Relaxed surfaces of Y5SnSe4 (I4/m)

Miller indices refer to the conventional cell with roughly a = 9.3 Å, c = 5.9 Å. A slab's termination, or an adsorbate's site, needn't be the most stable one. Unless it was free, the lattice is the bulk crystal's, which may come from another functional.

A (001) slab (12 Se, 3 Sn and 15 Y atoms), relaxed in RPBE:
30
Lattice="9.3763 0 0 0 9.3763 0 0 0 21.2356" pbc="T T F"
Sn 4.688 4.688 7.287
Se 6.576 0.917 7.532
Se 0.917 2.801 7.532
Se 8.46 6.576 7.532
Se 2.801 8.46 7.532
Y 0 0 7.751
Y 3.753 1.868 7.857
Y 7.508 3.753 7.857
Y 1.868 5.623 7.857
Y 5.623 7.508 7.857
Sn 0 0 10.618
Y 6.496 0.969 10.618
Se 3.728 1.875 10.618
Y 0.969 2.881 10.618
Se 7.502 3.728 10.618
Y 4.688 4.688 10.618
Se 1.875 5.648 10.618
Y 8.408 6.496 10.618
Se 5.648 7.502 10.618
Y 2.881 8.408 10.618
Y 3.753 1.868 13.379
Y 7.508 3.753 13.379
Y 1.868 5.623 13.379
Y 5.623 7.508 13.379
Y 0 0 13.484
Se 6.576 0.917 13.704
Se 0.917 2.801 13.704
Se 8.46 6.576 13.704
Se 2.801 8.46 13.704
Sn 4.688 4.688 13.949

A (001) slab with H added as an adsorbate (1 H, 12 Se, 3 Sn and 15 Y atoms), relaxed in RPBE with the first 20 atoms held:
31
Lattice="9.3763 0 0 0 9.3763 0 0 0 21.2356" pbc="T T F"
Sn 4.688 4.688 6.037
Se 6.576 0.917 6.282
Se 0.917 2.801 6.282
Se 8.46 6.576 6.282
Se 2.801 8.46 6.282
Y 0 0 6.501
Y 3.753 1.868 6.607
Y 7.508 3.753 6.607
Y 1.868 5.623 6.607
Y 5.623 7.508 6.607
Sn 0 0 9.368
Y 6.496 0.969 9.368
Se 3.728 1.875 9.368
Y 0.969 2.881 9.368
Se 7.502 3.728 9.368
Y 4.688 4.688 9.368
Se 1.875 5.648 9.368
Y 8.408 6.496 9.368
Se 5.648 7.502 9.368
Y 2.881 8.408 9.368
Y 3.739 1.87 12.136
Y 7.507 3.739 12.136
Y 1.87 5.637 12.136
Y 5.637 7.507 12.136
Y 0 0 12.439
Se 6.526 0.928 12.391
Se 0.928 2.85 12.391
Se 8.448 6.526 12.391
Se 2.85 8.448 12.391
Sn 4.688 4.688 12.678
H 0 0 14.456

A (001) slab with H added as an adsorbate (1 H, 12 Se, 3 Sn and 15 Y atoms), relaxed in RPBE with the first 20 atoms held:
31
Lattice="9.3763 0 0 0 9.3763 0 0 0 21.2356" pbc="T T F"
Sn 4.688 4.688 6.037
Se 6.576 0.917 6.282
Se 0.917 2.801 6.282
Se 8.46 6.576 6.282
Se 2.801 8.46 6.282
Y 0 0 6.501
Y 3.753 1.868 6.607
Y 7.508 3.753 6.607
Y 1.868 5.623 6.607
Y 5.623 7.508 6.607
Sn 0 0 9.368
Y 6.496 0.969 9.368
Se 3.728 1.875 9.368
Y 0.969 2.881 9.368
Se 7.502 3.728 9.368
Y 4.688 4.688 9.368
Se 1.875 5.648 9.368
Y 8.408 6.496 9.368
Se 5.648 7.502 9.368
Y 2.881 8.408 9.368
Y 3.721 1.849 12.111
Y 1.93 5.709 12.128
Y 5.629 7.413 12.13
Y 9.243 0.25 12.344
Se 6.352 0.78 12.282
Se 1.095 2.961 12.273
Y 7.586 3.475 12.29
Se 8.474 6.59 12.409
Se 2.749 8.494 12.441
Sn 4.741 4.626 12.705
H 8.409 1.869 13.594

A (001) slab with OH added as an adsorbate (1 H, 1 O, 12 Se, 3 Sn and 15 Y atoms), relaxed in RPBE with the first 20 atoms held:
32
Lattice="9.3763 0 0 0 9.3763 0 0 0 21.2356" pbc="T T F"
Sn 4.688 4.688 6.037
Se 6.576 0.917 6.282
Se 0.917 2.801 6.282
Se 8.46 6.576 6.282
Se 2.801 8.46 6.282
Y 0 0 6.501
Y 3.753 1.868 6.607
Y 7.508 3.753 6.607
Y 1.868 5.623 6.607
Y 5.623 7.508 6.607
Sn 0 0 9.368
Y 6.496 0.969 9.368
Se 3.728 1.875 9.368
Y 0.969 2.881 9.368
Se 7.502 3.728 9.368
Y 4.688 4.688 9.368
Se 1.875 5.648 9.368
Y 8.408 6.496 9.368
Se 5.648 7.502 9.368
Y 2.881 8.408 9.368
Y 3.734 1.875 12.127
Y 7.501 3.733 12.127
Y 1.875 5.643 12.127
Y 5.643 7.501 12.127
Se 6.517 0.926 12.387
Se 0.926 2.859 12.387
Se 8.451 6.517 12.387
Se 2.859 8.451 12.387
Y 0 0 12.574
Sn 4.688 4.688 12.68
O 9.374 0.004 14.595
H 9.367 0.014 15.558

A (001) slab with OH added as an adsorbate (1 H, 1 O, 12 Se, 3 Sn and 15 Y atoms), relaxed in RPBE with the first 20 atoms held:
32
Lattice="9.3763 0 0 0 9.3763 0 0 0 21.2356" pbc="T T F"
Sn 4.688 4.688 6.037
Se 6.576 0.917 6.282
Se 0.917 2.801 6.282
Se 8.46 6.576 6.282
Se 2.801 8.46 6.282
Y 0 0 6.501
Y 3.753 1.868 6.607
Y 7.508 3.753 6.607
Y 1.868 5.623 6.607
Y 5.623 7.508 6.607
Sn 0 0 9.368
Y 6.496 0.969 9.368
Se 3.728 1.875 9.368
Y 0.969 2.881 9.368
Se 7.502 3.728 9.368
Y 4.688 4.688 9.368
Se 1.875 5.648 9.368
Y 8.408 6.496 9.368
Se 5.648 7.502 9.368
Y 2.881 8.408 9.368
Y 3.757 1.991 12.124
Y 7.438 3.658 12.125
Y 5.662 7.536 12.106
Se 8.265 6.405 12.237
Se 3.05 8.629 12.255
Se 0.903 2.788 12.415
Y 1.775 5.896 12.36
Y 0.116 9.118 12.383
Se 6.636 0.879 12.456
Sn 4.637 4.771 12.729
O 0.935 7.467 13.915
H 1.655 7.819 14.468

A (001) slab (16 Se, 4 Sn and 20 Y atoms), relaxed in r2SCAN+rVV10:
40
Lattice="9.2407 0 0 0 9.2407 0 0 0 24.0733" pbc="T T F"
Sn 4.62 4.62 7.178
Se 6.476 0.9 7.582
Se 0.9 2.765 7.582
Se 8.341 6.476 7.582
Se 2.765 8.341 7.582
Y 0 0 7.84
Y 3.69 1.859 7.864
Y 7.382 3.69 7.864
Y 1.859 5.551 7.864
Y 5.551 7.382 7.864
Y 4.62 4.62 10.393
Y 6.419 0.957 10.58
Se 3.682 1.838 10.628
Y 0.957 2.822 10.58
Se 7.403 3.682 10.628
Se 1.838 5.559 10.628
Y 8.284 6.419 10.58
Se 5.559 7.403 10.628
Y 2.822 8.284 10.58
Sn 0 0 10.705
Se 6.458 0.939 13.445
Se 0.939 2.782 13.445
Sn 4.62 4.62 13.368
Se 8.302 6.458 13.445
Se 2.782 8.302 13.445
Y 3.663 1.799 13.493
Y 7.442 3.663 13.493
Y 1.799 5.577 13.493
Y 5.577 7.442 13.493
Y 0 0 13.68
Y 6.479 0.931 16.21
Y 0.931 2.762 16.21
Y 4.62 4.62 16.233
Y 8.31 6.479 16.21
Y 2.762 8.31 16.21
Se 3.721 1.855 16.491
Se 7.385 3.721 16.491
Se 1.855 5.52 16.491
Se 5.52 7.385 16.491
Sn 0 0 16.895

A (001) slab with Se4SnY3 beyond the crystal's formula (32 Se, 8 Sn and 38 Y atoms), relaxed in r2SCAN+rVV10:
78
Lattice="9.2407 0 0 0 18.4815 0 0 0 24.0733" pbc="T T F"
Sn 4.608 4.63 7.222
Sn 4.633 13.856 7.369
Se 6.311 0.965 7.628
Se 0.9 2.933 7.608
Se 8.316 6.491 7.6
Se 2.765 8.366 7.579
Se 6.479 10.127 7.589
Se 0.931 12.003 7.623
Se 8.335 15.552 7.632
Se 2.927 17.515 7.638
Y 3.578 1.826 7.804
Y 7.377 3.619 7.813
Y 1.843 5.598 7.847
Y 0.002 9.249 7.849
Y 5.66 16.655 7.841
Y 5.54 7.399 7.866
Y 3.701 11.086 7.906
Y 7.406 12.89 7.891
Y 1.854 14.865 7.857
Y 4.607 4.644 10.405
Sn 9.237 18.479 10.366
Y 6.453 0.924 10.538
Y 0.895 2.793 10.541
Se 3.682 1.861 10.582
Se 7.371 3.692 10.587
Se 1.83 5.56 10.618
Y 8.292 6.43 10.586
Se 5.555 7.397 10.627
Y 2.83 8.312 10.577
Y 6.416 10.168 10.595
Y 0.965 12.049 10.601
Y 4.631 13.849 10.581
Se 1.864 14.787 10.634
Y 8.333 15.689 10.563
Se 5.554 16.625 10.624
Y 2.787 17.562 10.555
Sn 0.005 9.243 10.707
Se 3.695 11.091 10.672
Se 7.413 12.926 10.663
Se 6.448 0.935 13.411
Se 0.925 2.77 13.401
Sn 4.616 4.618 13.367
Se 8.306 6.464 13.446
Se 8.307 15.718 13.449
Se 2.756 17.555 13.439
Y 9.23 0.013 13.492
Y 3.655 1.812 13.472
Y 7.445 3.693 13.479
Y 1.79 5.55 13.496
Y 5.569 7.431 13.487
Se 2.79 8.301 13.455
Se 6.49 10.169 13.486
Y 3.725 11.068 13.532
Se 0.938 12 13.491
Y 7.409 12.938 13.535
Y 1.833 14.781 13.518
Y 5.528 16.653 13.511
Y 0.013 9.217 13.669
Sn 4.624 13.864 13.707
Y 6.455 0.971 16.182
Y 0.919 2.775 16.168
Y 4.618 4.612 16.224
Y 8.321 6.462 16.207
Y 2.777 8.263 16.226
Y 8.201 15.687 16.232
Y 2.766 17.477 16.216
Y 6.484 10.242 16.261
Y 1.042 12.035 16.269
Se 7.55 12.896 16.446
Se 1.694 14.828 16.435
Se 5.526 16.791 16.442
Se 3.689 1.858 16.45
Se 7.382 3.734 16.485
Se 1.855 5.495 16.494
Se 5.545 7.37 16.473
Se 3.72 10.928 16.465
Sn 9.228 0.005 16.704
Sn 0.012 9.231 16.851

A (001) slab with Se4SnY3 beyond the crystal's formula (32 Se, 8 Sn and 38 Y atoms), relaxed in r2SCAN+rVV10:
78
Lattice="9.2407 0 0 0 18.4815 0 0 0 24.0733" pbc="T T F"
Sn 4.596 4.622 7.206
Sn 4.678 13.927 7.314
Se 0.88 2.772 7.595
Se 8.337 6.494 7.581
Se 2.776 8.36 7.591
Se 6.494 10.138 7.578
Se 0.936 11.994 7.598
Se 8.423 15.653 7.633
Se 2.632 17.625 7.602
Se 6.469 0.995 7.666
Y 3.697 1.801 7.811
Y 7.377 3.706 7.85
Y 0.011 9.247 7.839
Y 3.726 11.131 7.847
Y 7.424 12.939 7.826
Y 1.894 14.808 7.819
Y 9.148 18.433 7.812
Y 1.842 5.575 7.863
Y 5.549 7.391 7.866
Y 4.612 4.651 10.405
Y 4.653 13.917 10.388
Y 8.283 15.695 10.548
Y 2.818 17.541 10.524
Y 6.414 0.911 10.575
Se 3.684 1.852 10.585
Y 0.931 2.828 10.576
Se 7.382 3.684 10.621
Se 1.834 5.559 10.625
Y 8.291 6.429 10.582
Se 5.561 7.41 10.628
Y 2.826 8.285 10.584
Y 6.43 10.179 10.571
Se 3.702 11.09 10.62
Y 0.96 12.066 10.597
Se 7.417 12.94 10.61
Se 1.841 14.803 10.622
Se 5.552 16.66 10.591
Sn 0.003 0.015 10.701
Sn 0.01 9.248 10.699
Sn 4.61 4.613 13.374
Se 8.3 6.451 13.445
Se 2.787 8.302 13.448
Sn 4.618 13.846 13.372
Se 6.445 0.921 13.463
Y 3.66 1.795 13.476
Se 0.918 2.771 13.454
Y 7.431 3.682 13.503
Y 1.795 5.576 13.49
Y 5.57 7.432 13.491
Se 6.479 10.177 13.452
Y 3.689 11.033 13.497
Se 0.936 12.009 13.489
Y 7.447 12.95 13.499
Y 1.802 14.802 13.549
Se 8.309 15.683 13.483
Y 5.578 16.647 13.525
Se 2.779 17.539 13.451
Y 0.008 9.211 13.668
Y 9.208 18.426 13.685
Y 6.437 0.922 16.247
Y 0.895 2.73 16.226
Y 4.61 4.614 16.234
Y 8.313 6.47 16.207
Y 2.778 8.286 16.21
Y 6.484 10.155 16.223
Y 0.924 12.06 16.262
Y 4.713 13.91 16.261
Y 2.727 17.534 16.254
Se 7.392 12.867 16.407
Se 5.439 16.69 16.441
Se 3.685 1.867 16.475
Se 7.367 3.723 16.495
Se 1.844 5.501 16.482
Se 5.524 7.368 16.493
Se 3.74 11.09 16.478
Se 1.988 14.717 16.471
Sn 9.183 18.416 16.76
Sn 0.024 9.239 16.868

A (001) slab with Se8Y6 beyond the crystal's formula (32 Se, 6 Sn and 36 Y atoms), relaxed in r2SCAN+rVV10:
74
Lattice="9.2407 0 0 0 18.4815 0 0 0 24.0733" pbc="T T F"
Sn 4.607 4.617 7.222
Se 0.923 2.778 7.574
Se 8.348 6.529 7.566
Se 2.77 8.386 7.634
Se 6.417 10.139 7.607
Se 1.079 12.014 7.588
Se 2.735 17.546 7.593
Se 6.522 0.994 7.665
Se 8.524 15.735 7.699
Y 3.752 1.783 7.824
Y 9.227 9.342 7.814
Y 9.221 18.443 7.811
Y 7.403 3.716 7.854
Y 1.844 5.58 7.856
Y 5.557 7.392 7.872
Y 3.739 11.092 7.947
Y 1.857 14.799 7.879
Y 4.645 4.632 10.42
Y 4.652 13.868 10.434
Y 0.942 2.822 10.547
Se 7.392 12.944 10.544
Y 8.289 15.666 10.513
Y 2.848 17.528 10.542
Y 6.44 0.899 10.568
Se 3.713 1.842 10.604
Se 7.402 3.676 10.631
Se 1.849 5.558 10.605
Y 8.294 6.443 10.557
Se 5.561 7.413 10.64
Y 2.825 8.301 10.607
Y 6.449 10.205 10.553
Y 0.922 12.085 10.567
Se 1.841 14.799 10.643
Se 5.562 16.619 10.568
Sn 0.033 0.006 10.7
Sn 0.013 9.256 10.68
Se 3.694 11.08 10.677
Se 0.926 2.781 13.396
Sn 4.607 4.605 13.393
Se 8.3 6.448 13.433
Se 6.459 10.185 13.442
Sn 4.588 13.855 13.373
Se 2.78 17.544 13.43
Se 6.469 0.917 13.529
Y 3.699 1.776 13.506
Y 7.412 3.656 13.52
Y 1.795 5.56 13.466
Y 5.567 7.418 13.516
Se 2.771 8.303 13.468
Y 3.678 11.039 13.526
Se 0.907 12.019 13.47
Y 7.421 12.962 13.506
Y 1.773 14.814 13.531
Se 8.299 15.723 13.505
Y 5.572 16.677 13.56
Y 9.209 18.475 13.64
Y 9.216 9.229 13.653
Y 0.882 2.77 16.126
Y 8.304 6.469 16.201
Y 2.777 8.282 16.217
Y 6.458 10.145 16.219
Y 0.868 12.078 16.249
Y 2.764 17.544 16.194
Y 4.634 4.519 16.26
Y 4.64 13.899 16.262
Se 1.85 5.476 16.439
Se 7.339 12.867 16.408
Se 5.337 16.607 16.374
Se 3.542 1.847 16.485
Se 7.444 3.722 16.466
Se 5.513 7.332 16.507
Se 3.697 11.083 16.499
Se 1.885 14.796 16.481
Sn 0.013 9.244 16.851

A (001) slab with Se8Y10 beyond the crystal's formula (32 Se, 6 Sn and 40 Y atoms), relaxed in r2SCAN+rVV10:
78
Lattice="9.2407 0 0 0 18.4815 0 0 0 24.0733" pbc="T T F"
Sn 4.619 13.868 7.19
Se 6.433 0.986 7.52
Se 8.317 6.417 7.542
Se 2.807 8.257 7.484
Se 0.928 2.82 7.57
Se 6.467 10.073 7.581
Se 0.904 11.997 7.552
Se 8.334 15.73 7.575
Se 2.772 17.65 7.612
Y 9.229 0.064 7.832
Y 0.009 9.176 7.81
Y 3.691 11.06 7.826
Y 7.382 12.913 7.847
Y 1.858 14.838 7.85
Y 5.551 7.311 7.934
Y 5.552 16.675 7.862
Y 3.682 1.911 7.961
Y 7.414 3.685 7.956
Y 1.834 5.547 7.96
Y 4.619 4.626 10.379
Y 4.622 13.862 10.401
Y 8.28 6.406 10.539
Y 2.836 8.26 10.507
Y 6.429 10.172 10.544
Y 0.949 12.048 10.539
Y 6.404 0.973 10.552
Y 0.962 2.829 10.578
Se 3.685 11.073 10.597
Se 7.406 12.925 10.62
Se 1.836 14.802 10.614
Y 8.283 15.678 10.574
Se 5.551 16.649 10.631
Y 2.816 17.55 10.584
Sn 9.232 0.011 10.703
Se 3.675 1.838 10.703
Se 7.414 3.674 10.699
Se 1.822 5.558 10.713
Se 5.572 7.407 10.676
Sn 0.011 9.228 10.685
Sn 4.61 4.633 13.388
Se 8.289 6.454 13.397
Se 2.799 8.303 13.36
Se 6.447 10.187 13.374
Se 0.946 12.023 13.371
Sn 4.629 13.85 13.371
Se 8.31 15.694 13.442
Se 6.455 0.936 13.454
Y 3.671 1.813 13.534
Se 0.935 2.788 13.476
Y 7.432 3.689 13.529
Y 5.581 7.455 13.534
Y 3.658 11.032 13.495
Y 7.457 12.888 13.522
Y 1.804 14.792 13.489
Y 5.578 16.664 13.499
Se 2.785 17.54 13.46
Y 1.785 5.602 13.567
Y 9.24 -0.001 13.672
Y 0.002 9.235 13.694
Y 8.31 6.55 16.139
Y 2.786 8.314 16.113
Y 6.447 10.176 16.117
Y 0.938 11.95 16.112
Y 6.479 0.948 16.227
Y 0.93 2.801 16.247
Y 4.632 13.798 16.241
Y 8.309 15.667 16.211
Y 2.762 17.505 16.224
Y 4.611 4.685 16.263
Se 3.717 1.864 16.521
Se 7.395 3.788 16.493
Se 5.544 7.444 16.531
Se 3.693 11.041 16.503
Se 1.849 14.692 16.461
Se 5.527 16.612 16.498
Se 1.814 5.604 16.589
Se 7.428 12.875 16.553
Sn 0.001 18.475 16.884

A (001) slab with Se8Y2 beyond the crystal's formula (32 Se, 6 Sn and 32 Y atoms), relaxed in r2SCAN+rVV10:
70
Lattice="13.0684 0 0 0 13.0684 0 0 0 24.0733" pbc="T T F"
Sn 6.534 0 7.283
Se 11.73 2.485 7.648
Se 4.054 5.192 7.645
Se 9.014 7.876 7.645
Se 1.339 10.583 7.648
Se 2.639 1.234 7.688
Se 7.756 3.896 7.67
Y 6.534 6.534 7.703
Se 5.312 9.173 7.67
Se 10.43 11.834 7.688
Y 0 0 7.78
Y 9.175 1.367 7.775
Y 5.16 2.628 7.772
Y 7.908 10.441 7.772
Y 3.894 11.702 7.775
Y 6.534 0 10.415
Y 11.774 2.669 10.422
Y 3.848 5.244 10.42
Y 9.22 7.825 10.42
Y 1.294 10.4 10.422
Y 7.9 3.914 10.527
Y 5.168 9.154 10.527
Y 2.613 1.345 10.552
Se 9.171 1.317 10.598
Se 5.224 2.639 10.617
Se 1.296 3.951 10.581
Se 10.487 5.236 10.624
Y 0 6.534 10.603
Sn 6.534 6.534 10.608
Se 2.582 7.832 10.624
Se 11.772 9.118 10.581
Se 7.844 10.429 10.617
Y 10.456 11.723 10.552
Se 3.898 11.752 10.598
Sn 0 0 10.701
Sn 6.534 0 13.372
Se 3.953 5.236 13.45
Se 9.116 7.832 13.45
Se 2.637 1.317 13.475
Y 9.147 1.345 13.521
Se 11.758 2.639 13.456
Y 1.366 3.914 13.547
Se 7.83 3.951 13.492
Sn 0 6.534 13.465
Y 6.534 6.534 13.47
Se 5.238 9.118 13.492
Y 11.702 9.154 13.547
Se 1.31 10.429 13.456
Y 3.921 11.723 13.521
Se 10.432 11.752 13.475
Y 0 0 13.658
Y 5.24 2.669 13.652
Y 10.383 5.244 13.653
Y 2.686 7.825 13.653
Y 7.828 10.4 13.652
Y 6.534 0 16.293
Y 2.64 1.367 16.298
Y 11.694 2.628 16.301
Y 1.374 10.441 16.301
Y 10.428 11.702 16.298
Se 9.173 1.234 16.385
Se 5.195 2.485 16.425
Se 1.222 3.896 16.403
Se 10.589 5.192 16.428
Y 0 6.534 16.37
Se 2.48 7.876 16.428
Se 11.846 9.173 16.403
Se 7.873 10.583 16.425
Se 3.895 11.834 16.385
Sn 0 0 16.79
